Relaxed structures from a DFT study of MeSH adsorbed on bare W(110)

They can include metastable forms and reference structures, such as a clean host or a free molecule. Learned potentials proposed many of the starting structures, and made any amorphous part.

A slab (CH4SW64), relaxed in r2SCAN+rVV10 with the first 32 atoms held:
70
Lattice="10.9511 0 0 -3.6504 10.3248 0 0 0 28" pbc="T T F"
W 0.913 1.291 5
W 3.65 1.291 5
W 6.388 1.291 5
W 9.126 1.291 5
W 0 3.872 5
W 2.738 3.872 5
W 5.476 3.872 5
W 8.213 3.872 5
W -0.913 6.453 5
W 1.825 6.453 5
W 4.563 6.453 5
W 7.301 6.453 5
W -1.825 9.034 5
W 0.913 9.034 5
W 3.65 9.034 5
W 6.388 9.034 5
W 0 0 7.235
W 2.738 0 7.235
W 5.476 0 7.235
W 8.213 0 7.235
W -0.913 2.581 7.235
W 1.825 2.581 7.235
W 4.563 2.581 7.235
W 7.301 2.581 7.235
W -1.825 5.162 7.235
W 0.913 5.162 7.235
W 3.65 5.162 7.235
W 6.388 5.162 7.235
W -2.738 7.744 7.235
W 0 7.744 7.235
W 2.738 7.744 7.235
W 5.476 7.744 7.235
W 0.911 1.292 9.477
W 3.651 1.276 9.469
W 6.381 1.294 9.482
W 9.125 1.291 9.478
W -0.002 3.875 9.47
W 2.746 3.869 9.487
W 5.468 3.875 9.487
W 8.215 3.869 9.471
W 1.832 6.45 9.482
W -0.912 6.453 9.478
W 4.562 6.467 9.469
W 7.302 6.451 9.479
W -1.826 9.031 9.482
W 0.914 9.031 9.474
W 3.649 9.037 9.474
W 6.39 9.038 9.482
W 0.002 -0.001 11.647
W 5.481 0.001 11.643
W 8.214 0.003 11.642
W 1.802 2.569 11.613
W 7.319 2.591 11.645
W 10.034 2.585 11.642
W -1.819 5.16 11.645
W 0.897 5.155 11.644
W 6.416 5.177 11.614
W -2.739 7.745 11.648
W -0.001 7.741 11.643
W 2.734 7.742 11.644
W 5.473 7.751 11.635
W -0.909 10.316 11.634
W 4.593 2.554 11.706
W 3.618 5.189 11.706
S 4.113 3.87 13.685
H 1.994 3.164 14.503
H 5.134 4.195 14.526
C 2.918 3.463 15
H 3.322 2.642 15.59
H 2.748 4.355 15.602

A slab (CH4SW64), relaxed in r2SCAN+rVV10 with the first 32 atoms held:
70
Lattice="10.9511 0 0 -3.6504 10.3248 0 0 0 28" pbc="T T F"
W 0.913 1.291 5
W 3.65 1.291 5
W 6.388 1.291 5
W 9.126 1.291 5
W 0 3.872 5
W 2.738 3.872 5
W 5.476 3.872 5
W 8.213 3.872 5
W -0.913 6.453 5
W 1.825 6.453 5
W 4.563 6.453 5
W 7.301 6.453 5
W -1.825 9.034 5
W 0.913 9.034 5
W 3.65 9.034 5
W 6.388 9.034 5
W 0 0 7.235
W 2.738 0 7.235
W 5.476 0 7.235
W 8.213 0 7.235
W -0.913 2.581 7.235
W 1.825 2.581 7.235
W 4.563 2.581 7.235
W 7.301 2.581 7.235
W -1.825 5.162 7.235
W 0.913 5.162 7.235
W 3.65 5.162 7.235
W 6.388 5.162 7.235
W -2.738 7.744 7.235
W 0 7.744 7.235
W 2.738 7.744 7.235
W 5.476 7.744 7.235
W 0.911 1.287 9.482
W 3.652 1.288 9.474
W 6.387 1.293 9.474
W 9.127 1.294 9.482
W -0.002 3.873 9.477
W 2.739 3.857 9.469
W 5.468 3.875 9.482
W 8.212 3.872 9.478
W 1.834 6.45 9.487
W -0.914 6.456 9.47
W 4.556 6.456 9.487
W 7.303 6.45 9.471
W -1.824 9.034 9.478
W 0.92 9.031 9.482
W 3.65 9.048 9.47
W 6.39 9.032 9.48
W -0.001 0.002 11.648
W 8.211 0.007 11.635
W -0.911 2.58 11.647
W 1.829 2.572 11.634
W 4.568 2.582 11.643
W 7.302 2.585 11.642
W 0.889 5.15 11.613
W 6.407 5.172 11.645
W 9.121 5.166 11.642
W -2.731 7.741 11.645
W -0.015 7.736 11.644
W 5.503 7.758 11.614
W -0.914 10.322 11.643
W 1.821 10.323 11.644
W 3.681 5.135 11.705
W 2.706 7.77 11.706
S 3.203 6.449 13.685
H 1.083 5.747 14.499
H 4.224 6.772 14.527
C 2.01 6.031 14.998
H 2.41 5.197 15.573
H 1.849 6.913 15.617

A slab (CH4SW64), relaxed in r2SCAN+rVV10 with the first 32 atoms held:
70
Lattice="10.9511 0 0 -3.6504 10.3248 0 0 0 28" pbc="T T F"
W 0.913 1.291 5
W 3.65 1.291 5
W 6.388 1.291 5
W 9.126 1.291 5
W 0 3.872 5
W 2.738 3.872 5
W 5.476 3.872 5
W 8.213 3.872 5
W -0.913 6.453 5
W 1.825 6.453 5
W 4.563 6.453 5
W 7.301 6.453 5
W -1.825 9.034 5
W 0.913 9.034 5
W 3.65 9.034 5
W 6.388 9.034 5
W 0 0 7.235
W 2.738 0 7.235
W 5.476 0 7.235
W 8.213 0 7.235
W -0.913 2.581 7.235
W 1.825 2.581 7.235
W 4.563 2.581 7.235
W 7.301 2.581 7.235
W -1.825 5.162 7.235
W 0.913 5.162 7.235
W 3.65 5.162 7.235
W 6.388 5.162 7.235
W -2.738 7.744 7.235
W 0 7.744 7.235
W 2.738 7.744 7.235
W 5.476 7.744 7.235
W 0.916 1.288 9.479
W 3.654 1.295 9.483
W 6.386 1.29 9.474
W 9.125 1.285 9.471
W 0.002 3.869 9.473
W 2.736 3.872 9.481
W 5.477 3.873 9.479
W 8.212 3.873 9.474
W -0.914 6.455 9.481
W 1.825 6.454 9.473
W 4.566 6.452 9.486
W 7.296 6.456 9.496
W -1.811 9.039 9.467
W 0.914 9.036 9.475
W 3.651 9.034 9.475
W 6.399 9.027 9.496
W 0.018 0.012 11.648
W 8.207 0.008 11.645
W 1.829 2.565 11.642
W 4.56 2.582 11.64
W 7.309 2.572 11.617
W 10.031 2.582 11.637
W -1.776 5.127 11.625
W 0.921 5.157 11.646
W 3.633 5.162 11.632
W 0.005 7.733 11.643
W 2.725 7.743 11.64
W -0.917 10.308 11.638
W 1.829 10.322 11.638
W 6.391 5.147 11.691
W -2.678 7.707 11.703
W 5.413 7.737 11.707
H 5.835 9.511 12.745
S 6.815 7.163 13.596
H 6.652 4.602 13.768
C 6.718 5.515 14.416
H 7.639 5.397 14.985
H 5.837 5.531 15.055

A slab (CH4SW64), relaxed in r2SCAN+rVV10 with the first 32 atoms held:
70
Lattice="10.9511 0 0 -3.6504 10.3248 0 0 0 28" pbc="T T F"
W 0.913 1.291 5
W 3.65 1.291 5
W 6.388 1.291 5
W 9.126 1.291 5
W 0 3.872 5
W 2.738 3.872 5
W 5.476 3.872 5
W 8.213 3.872 5
W -0.913 6.453 5
W 1.825 6.453 5
W 4.563 6.453 5
W 7.301 6.453 5
W -1.825 9.034 5
W 0.913 9.034 5
W 3.65 9.034 5
W 6.388 9.034 5
W 0 0 7.235
W 2.738 0 7.235
W 5.476 0 7.235
W 8.213 0 7.235
W -0.913 2.581 7.235
W 1.825 2.581 7.235
W 4.563 2.581 7.235
W 7.301 2.581 7.235
W -1.825 5.162 7.235
W 0.913 5.162 7.235
W 3.65 5.162 7.235
W 6.388 5.162 7.235
W -2.738 7.744 7.235
W 0 7.744 7.235
W 2.738 7.744 7.235
W 5.476 7.744 7.235
W 0.909 1.289 9.479
W 3.642 1.268 9.455
W 6.382 1.293 9.485
W 9.118 1.296 9.481
W 0 3.875 9.471
W 2.744 3.863 9.493
W 5.473 3.874 9.485
W 8.208 3.879 9.485
W 1.833 6.446 9.483
W -0.907 6.452 9.476
W 4.576 6.451 9.483
W 7.319 6.469 9.453
W -1.824 9.034 9.48
W 0.915 9.028 9.476
W 3.65 9.032 9.471
W 6.387 9.041 9.481
W 0.01 -0.001 11.639
W 2.746 0 11.631
W 1.821 2.561 11.647
W 10.03 2.593 11.64
W -1.816 5.159 11.641
W -2.737 7.74 11.63
W 0.006 7.738 11.64
W 2.742 7.741 11.643
W 5.468 7.746 11.628
W 1.834 10.316 11.644
W 4.557 10.324 11.646
W 4.578 2.517 11.666
W 7.345 2.552 11.671
W 0.907 5.165 11.658
W 3.635 5.192 11.725
W 6.419 5.178 11.671
H 2.158 4.277 12.774
S 5.086 4.14 13.393
C 4.875 4.301 15.2
H 4.933 5.361 15.438
H 3.9 3.889 15.452
H 5.676 3.743 15.68

A slab (CH4SW64), relaxed in rev-vdW-DF2 with the first 32 atoms held:
70
Lattice="10.9873 0 0 -3.6624 10.3589 0 0 0 28.0924" pbc="T T F"
W 0.916 1.295 5.016
W 3.662 1.295 5.016
W 6.409 1.295 5.016
W 9.156 1.295 5.016
W 0 3.885 5.016
W 2.747 3.885 5.016
W 5.494 3.885 5.016
W 8.24 3.885 5.016
W -0.916 6.474 5.016
W 1.831 6.474 5.016
W 4.578 6.474 5.016
W 7.325 6.474 5.016
W -1.831 9.064 5.016
W 0.916 9.064 5.016
W 3.662 9.064 5.016
W 6.409 9.064 5.016
W 0 0 7.259
W 2.747 0 7.259
W 5.494 0 7.259
W 8.24 0 7.259
W -0.916 2.59 7.259
W 1.831 2.59 7.259
W 4.578 2.59 7.259
W 7.325 2.59 7.259
W -1.831 5.179 7.259
W 0.916 5.179 7.259
W 3.662 5.179 7.259
W 6.409 5.179 7.259
W -2.747 7.77 7.259
W 0 7.77 7.259
W 2.747 7.77 7.259
W 5.494 7.77 7.259
W 0.921 1.288 9.514
W 3.676 1.299 9.497
W 6.413 1.294 9.502
W 9.163 1.288 9.51
W -0.003 3.886 9.499
W 2.745 3.886 9.505
W 5.495 3.886 9.509
W 8.241 3.884 9.505
W -0.913 6.473 9.497
W 1.831 6.475 9.505
W 4.576 6.473 9.508
W 7.326 6.472 9.503
W -1.837 9.072 9.514
W 0.91 9.07 9.509
W 3.659 9.065 9.502
W 6.395 9.06 9.496
W 1.84 2.624 11.644
W 8.233 7.74 11.643
W 8.24 0.004 11.677
W 10.948 0.021 11.733
W -0.912 2.611 11.677
W 4.587 2.592 11.668
W 7.328 2.59 11.674
W -1.826 5.175 11.675
W 0.911 5.186 11.678
W 3.664 5.18 11.68
W 6.409 5.179 11.679
W -0.003 7.752 11.675
W 2.744 7.768 11.675
W 5.483 7.767 11.667
W -0.875 10.335 11.734
W 1.831 10.356 11.677
S 1.37 0.011 13.726
H 1.336 1.098 14.569
H -2.216 8.129 14.561
C -2.282 9.106 15.059
H -3.218 9.195 15.626
H -1.401 9.273 15.691

A slab (CH4SW64), relaxed in vdW-DF2 with the first 32 atoms held:
70
Lattice="11.2424 0 0 -3.7475 10.5994 0 0 0 28.7448" pbc="T T F"
W 0.937 1.325 5.133
W 3.747 1.325 5.133
W 6.558 1.325 5.133
W 9.369 1.325 5.133
W 0 3.975 5.133
W 2.811 3.975 5.133
W 5.622 3.975 5.133
W 8.431 3.975 5.133
W -0.937 6.625 5.133
W 1.873 6.625 5.133
W 4.684 6.625 5.133
W 7.495 6.625 5.133
W -1.874 9.274 5.133
W 0.937 9.274 5.133
W 3.747 9.274 5.133
W 6.558 9.274 5.133
W 0 0 7.428
W 2.811 0 7.428
W 5.622 0 7.428
W 8.431 0 7.428
W -0.937 2.65 7.428
W 1.873 2.65 7.428
W 4.684 2.65 7.428
W 7.495 2.65 7.428
W -1.874 5.299 7.428
W 0.937 5.299 7.428
W 3.747 5.299 7.428
W 6.558 5.299 7.428
W -2.811 7.95 7.428
W 0 7.95 7.428
W 2.811 7.95 7.428
W 5.622 7.95 7.428
W 0.941 1.316 9.742
W 3.759 1.327 9.723
W 6.562 1.324 9.726
W 9.377 1.317 9.735
W -0.004 3.976 9.721
W 2.808 3.977 9.728
W 5.622 3.976 9.733
W 8.432 3.973 9.729
W -0.933 6.623 9.72
W 1.873 6.626 9.729
W 4.683 6.623 9.733
W 7.496 6.622 9.726
W -1.879 9.285 9.742
W 0.929 9.282 9.734
W 3.743 9.275 9.726
W 6.544 9.272 9.723
W 7.499 2.649 11.95
W 1.887 2.696 11.913
W 4.693 2.656 11.944
W -1.869 5.294 11.95
W 5.609 7.944 11.943
W 8.42 7.909 11.912
W 5.617 -0.001 11.953
W 8.434 0.001 11.952
W 11.195 0.023 12.016
W -0.933 2.674 11.951
W 0.932 5.308 11.952
W 3.751 5.303 11.957
W 6.556 5.298 11.956
W -0.005 7.931 11.95
W 2.806 7.951 11.95
W -0.89 10.572 12.017
S 1.401 0.031 14.1
H 1.376 1.128 14.918
H -2.301 8.391 15.015
C -2.329 9.369 15.49
H -3.238 9.495 16.075
H -1.435 9.534 16.087

A slab (CH4SW64), relaxed in RPBE with the first 32 atoms held:
70
Lattice="11.0749 0 0 -3.6916 10.4415 0 0 0 28.3164" pbc="T T F"
W 0.923 1.306 5.057
W 3.691 1.306 5.057
W 6.46 1.306 5.057
W 9.229 1.306 5.057
W 0 3.916 5.057
W 2.769 3.916 5.057
W 5.538 3.916 5.057
W 8.306 3.916 5.057
W -0.923 6.526 5.057
W 1.846 6.526 5.057
W 4.615 6.526 5.057
W 7.383 6.526 5.057
W -1.846 9.136 5.057
W 0.923 9.136 5.057
W 3.691 9.136 5.057
W 6.46 9.136 5.057
W 0 0 7.317
W 2.769 0 7.317
W 5.538 0 7.317
W 8.306 0 7.317
W -0.923 2.61 7.317
W 1.846 2.61 7.317
W 4.615 2.61 7.317
W 7.384 2.61 7.317
W -1.846 5.22 7.317
W 0.923 5.22 7.317
W 3.691 5.22 7.317
W 6.46 5.22 7.317
W -2.769 7.831 7.317
W 0 7.831 7.317
W 2.769 7.831 7.317
W 5.538 7.831 7.317
W 0.929 1.298 9.594
W 3.704 1.309 9.577
W 6.464 1.305 9.581
W 9.237 1.297 9.59
W -0.003 3.917 9.577
W 2.767 3.917 9.584
W 5.54 3.917 9.587
W 8.307 3.914 9.584
W -0.92 6.526 9.576
W 1.845 6.527 9.584
W 4.612 6.524 9.587
W 7.385 6.523 9.581
W -1.852 9.144 9.595
W 0.916 9.143 9.59
W 3.688 9.137 9.581
W 6.447 9.132 9.575
W 1.854 2.646 11.735
W 8.299 7.801 11.737
W 8.307 0.004 11.768
W 11.043 0.02 11.837
W -0.919 2.632 11.769
W 4.624 2.612 11.759
W 7.387 2.611 11.766
W -1.841 5.217 11.767
W 0.919 5.227 11.769
W 3.693 5.222 11.772
W 6.46 5.22 11.77
W -0.004 7.815 11.769
W 2.766 7.83 11.767
W 5.528 7.83 11.759
W -0.887 10.42 11.837
W 1.845 10.438 11.769
S 1.386 0.044 13.855
H 1.355 1.154 14.661
H -2.229 8.278 14.819
C -2.277 9.279 15.261
H -3.198 9.408 15.843
H -1.384 9.478 15.866

A slab (CH4SW64), relaxed in rev-vdW-DF2 with the first 32 atoms held:
70
Lattice="10.9873 0 0 -3.6624 10.3589 0 0 0 28.0924" pbc="T T F"
W 0.916 1.295 5.016
W 3.662 1.295 5.016
W 6.409 1.295 5.016
W 9.156 1.295 5.016
W 0 3.885 5.016
W 2.747 3.885 5.016
W 5.494 3.885 5.016
W 8.24 3.885 5.016
W -0.916 6.474 5.016
W 1.831 6.474 5.016
W 4.578 6.474 5.016
W 7.325 6.474 5.016
W -1.831 9.064 5.016
W 0.916 9.064 5.016
W 3.662 9.064 5.016
W 6.409 9.064 5.016
W 0 0 7.259
W 2.747 0 7.259
W 5.494 0 7.259
W 8.24 0 7.259
W -0.916 2.59 7.259
W 1.831 2.59 7.259
W 4.578 2.59 7.259
W 7.325 2.59 7.259
W -1.831 5.179 7.259
W 0.916 5.179 7.259
W 3.662 5.179 7.259
W 6.409 5.179 7.259
W -2.747 7.77 7.259
W 0 7.77 7.259
W 2.747 7.77 7.259
W 5.494 7.77 7.259
W 0.914 1.293 9.505
W 3.657 1.274 9.486
W 6.403 1.297 9.511
W 9.151 1.299 9.507
W -0.001 3.888 9.498
W 2.753 3.876 9.519
W 5.491 3.887 9.512
W 8.235 3.893 9.511
W -0.911 6.473 9.503
W 1.837 6.469 9.508
W 4.592 6.472 9.508
W 7.343 6.487 9.482
W -1.83 9.063 9.509
W 0.918 9.059 9.504
W 3.662 9.062 9.499
W 6.408 9.069 9.508
W 4.602 2.533 11.704
W -0.919 2.598 11.672
W 1.826 2.563 11.677
W 7.377 2.555 11.687
W -1.827 5.176 11.674
W 0.902 5.184 11.685
W 3.635 5.218 11.741
W 6.438 5.186 11.708
W -2.746 7.766 11.665
W 0.006 7.763 11.673
W 2.752 7.771 11.674
W 5.491 7.774 11.66
W -3.652 10.357 11.672
W -0.908 10.357 11.669
W 1.838 10.354 11.677
W 4.576 10.354 11.679
H 2.156 4.295 12.809
S 5.049 4.194 13.45
C 4.729 4.429 15.25
H 3.732 4.026 15.461
H 4.776 5.506 15.45
H 5.505 3.885 15.802

A slab (CH4SW64), relaxed in vdW-DF2 with the first 32 atoms held:
70
Lattice="11.2424 0 0 -3.7475 10.5994 0 0 0 28.7448" pbc="T T F"
W 0.937 1.325 5.133
W 3.747 1.325 5.133
W 6.558 1.325 5.133
W 9.369 1.325 5.133
W 0 3.975 5.133
W 2.811 3.975 5.133
W 5.622 3.975 5.133
W 8.431 3.975 5.133
W -0.937 6.625 5.133
W 1.873 6.625 5.133
W 4.684 6.625 5.133
W 7.495 6.625 5.133
W -1.874 9.274 5.133
W 0.937 9.274 5.133
W 3.747 9.274 5.133
W 6.558 9.274 5.133
W 0 0 7.428
W 2.811 0 7.428
W 5.622 0 7.428
W 8.431 0 7.428
W -0.937 2.65 7.428
W 1.873 2.65 7.428
W 4.684 2.65 7.428
W 7.495 2.65 7.428
W -1.874 5.299 7.428
W 0.937 5.299 7.428
W 3.747 5.299 7.428
W 6.558 5.299 7.428
W -2.811 7.95 7.428
W 0 7.95 7.428
W 2.811 7.95 7.428
W 5.622 7.95 7.428
W 0.937 1.322 9.73
W 3.745 1.307 9.716
W 6.551 1.326 9.732
W 9.366 1.327 9.727
W 0 3.979 9.722
W 2.818 3.966 9.746
W 5.618 3.978 9.746
W 8.426 3.984 9.733
W -0.933 6.624 9.726
W 1.879 6.619 9.73
W 4.698 6.621 9.735
W 7.511 6.634 9.711
W -1.872 9.274 9.734
W 0.939 9.27 9.728
W 3.747 9.272 9.722
W 6.558 9.279 9.732
W 7.553 2.612 11.949
W -0.94 2.656 11.943
W -1.871 5.297 11.946
W -2.807 7.948 11.943
W 0.01 7.94 11.947
W 2.82 7.948 11.946
W 5.623 7.959 11.932
W -3.736 10.597 11.949
W -0.933 10.596 11.947
W 1.866 2.611 11.951
W 4.716 2.582 11.99
W 0.919 5.306 11.957
W 3.719 5.346 12.012
W 6.59 5.307 11.994
W 1.876 10.597 11.95
W 4.682 10.592 11.952
H 2.178 4.396 13.074
S 5.133 4.318 13.82
C 4.627 4.69 15.605
H 3.62 4.302 15.742
H 4.659 5.769 15.731
H 5.34 4.188 16.254

A slab (CH4SW64), relaxed in RPBE with the first 32 atoms held:
70
Lattice="11.0749 0 0 -3.6916 10.4415 0 0 0 28.3164" pbc="T T F"
W 0.923 1.306 5.057
W 3.691 1.306 5.057
W 6.46 1.306 5.057
W 9.229 1.306 5.057
W 0 3.916 5.057
W 2.769 3.916 5.057
W 5.538 3.916 5.057
W 8.306 3.916 5.057
W -0.923 6.526 5.057
W 1.846 6.526 5.057
W 4.615 6.526 5.057
W 7.383 6.526 5.057
W -1.846 9.136 5.057
W 0.923 9.136 5.057
W 3.691 9.136 5.057
W 6.46 9.136 5.057
W 0 0 7.317
W 2.769 0 7.317
W 5.538 0 7.317
W 8.306 0 7.317
W -0.923 2.61 7.317
W 1.846 2.61 7.317
W 4.615 2.61 7.317
W 7.384 2.61 7.317
W -1.846 5.22 7.317
W 0.923 5.22 7.317
W 3.691 5.22 7.317
W 6.46 5.22 7.317
W -2.769 7.831 7.317
W 0 7.831 7.317
W 2.769 7.831 7.317
W 5.538 7.831 7.317
W 0.921 1.304 9.584
W 3.686 1.285 9.565
W 6.453 1.308 9.59
W 9.223 1.309 9.585
W 0 3.919 9.576
W 2.775 3.907 9.599
W 5.534 3.918 9.593
W 8.3 3.924 9.59
W -0.918 6.525 9.582
W 1.853 6.52 9.589
W 4.628 6.523 9.589
W 7.401 6.54 9.561
W -1.844 9.136 9.587
W 0.925 9.131 9.582
W 3.692 9.134 9.577
W 6.459 9.142 9.587
W 2.777 0 11.759
W 1.84 2.586 11.769
W 4.637 2.556 11.803
W 7.435 2.575 11.781
W 10.148 2.619 11.763
W -1.84 5.217 11.765
W 0.911 5.224 11.78
W 6.486 5.227 11.805
W 3.667 5.256 11.847
W -2.768 7.827 11.756
W 0.007 7.825 11.764
W 2.773 7.832 11.767
W 5.533 7.835 11.751
W -3.681 10.44 11.763
W 1.853 10.437 11.769
W 4.612 10.437 11.77
H 2.169 4.333 12.901
S 5.096 4.227 13.566
C 4.842 4.431 15.398
H 3.859 4.013 15.642
H 4.886 5.503 15.618
H 5.645 3.885 15.906
